Relaxed structures: PdRh2Se4

One point defect at a time was put into PdRh2Se4: Rh vacancy; Pd vacancy. The perfect cell has 28 atoms. Its lattice was held, and the atoms relaxed.

PdRh2Se4 (I41/amd), relaxed in r2SCAN:
{"group": "I4_1/amd", "origin": 2, "cell": {"a": 7.354, "c": 10.4}, "sites": [["Pd", "4a", 0, 0.25, 0.875], ["Rh", "8d", 0, 0, 0.5], ["Se", "16h", 0, 0.0229, 0.2612]]}

PdRh2Se4 (I41/amd), relaxed in PBEsol:
{"group": "I4_1/amd", "origin": 2, "cell": {"a": 7.287, "c": 10.306}, "sites": [["Pd", "4a", 0, 0.25, 0.875], ["Rh", "8d", 0, 0, 0.5], ["Se", "16h", 0, 0.0226, 0.261]]}

A neutral Rh vacancy in PdRh2Se4 (I41/amd), 28-atom cell, relaxed in r2SCAN:
{"group": "P2/m", "cell": {"a": 7.354, "b": 7.354, "c": 10.4, "beta": 90.0}, "sites": [["Pd", "2m", 0.2527, 0, 0.6259], ["Pd", "2n", 0.2567, 0.5, 0.8793], ["Rh", "1d", 0.5, 0, 0], ["Rh", "1f", 0, 0.5, 0.5], ["Rh", "1h", 0.5, 0.5, 0.5], ["Rh", "4o", 0.2413, 0.246, 0.2461], ["Se", "2m", 0.0161, 0, 0.2425], ["Se", "2m", 0.4714, 0, 0.2384], ["Se", "2n", 0.0172, 0.5, 0.261], ["Se", "2n", 0.4683, 0.5, 0.2607], ["Se", "4o", 0.2494, 0.2732, 0.4872], ["Se", "4o", 0.2498, 0.227, 0.0098]]}

A neutral Rh vacancy in PdRh2Se4 (I41/amd), 28-atom cell, relaxed in PBEsol:
{"group": "P2/m", "cell": {"a": 7.287, "b": 7.287, "c": 10.306, "beta": 90.0}, "sites": [["Pd", "2m", 0.2562, 0, 0.6246], ["Pd", "2n", 0.2585, 0.5, 0.8774], ["Rh", "1d", 0.5, 0, 0], ["Rh", "1f", 0, 0.5, 0.5], ["Rh", "1h", 0.5, 0.5, 0.5], ["Rh", "4o", 0.2383, 0.2447, 0.2447], ["Se", "2m", 0.0089, 0, 0.2368], ["Se", "2m", 0.4706, 0, 0.2378], ["Se", "2n", 0.016, 0.5, 0.2605], ["Se", "2n", 0.4651, 0.5, 0.2601], ["Se", "4o", 0.2462, 0.2249, 0.0072], ["Se", "4o", 0.2491, 0.2722, 0.4857]]}

A neutral Pd vacancy in PdRh2Se4 (I41/amd), 28-atom cell, relaxed in r2SCAN:
{"group": "P-4m2", "cell": {"a": 7.354, "c": 10.4}, "sites": [["Pd", "1a", 0, 0, 0], ["Pd", "2g", 0, 0.5, 0.7507], ["Rh", "4j", 0, 0.256, 0.3732], ["Rh", "4k", 0.2477, 0.5, 0.127], ["Se", "4j", 0, 0.2266, 0.6135], ["Se", "4j", 0, 0.273, 0.1363], ["Se", "4k", 0.2306, 0.5, 0.3651], ["Se", "4k", 0.2731, 0.5, 0.886]]}

A neutral Pd vacancy in PdRh2Se4 (I41/amd), 28-atom cell, relaxed in PBEsol:
{"group": "P-4m2", "cell": {"a": 7.287, "c": 10.306}, "sites": [["Pd", "1a", 0, 0, 0], ["Pd", "2g", 0, 0.5, 0.7507], ["Rh", "4j", 0, 0.2567, 0.3737], ["Rh", "4k", 0.248, 0.5, 0.1276], ["Se", "4j", 0, 0.2259, 0.6141], ["Se", "4j", 0, 0.2726, 0.1364], ["Se", "4k", 0.2329, 0.5, 0.3665], ["Se", "4k", 0.2726, 0.5, 0.8867]]}
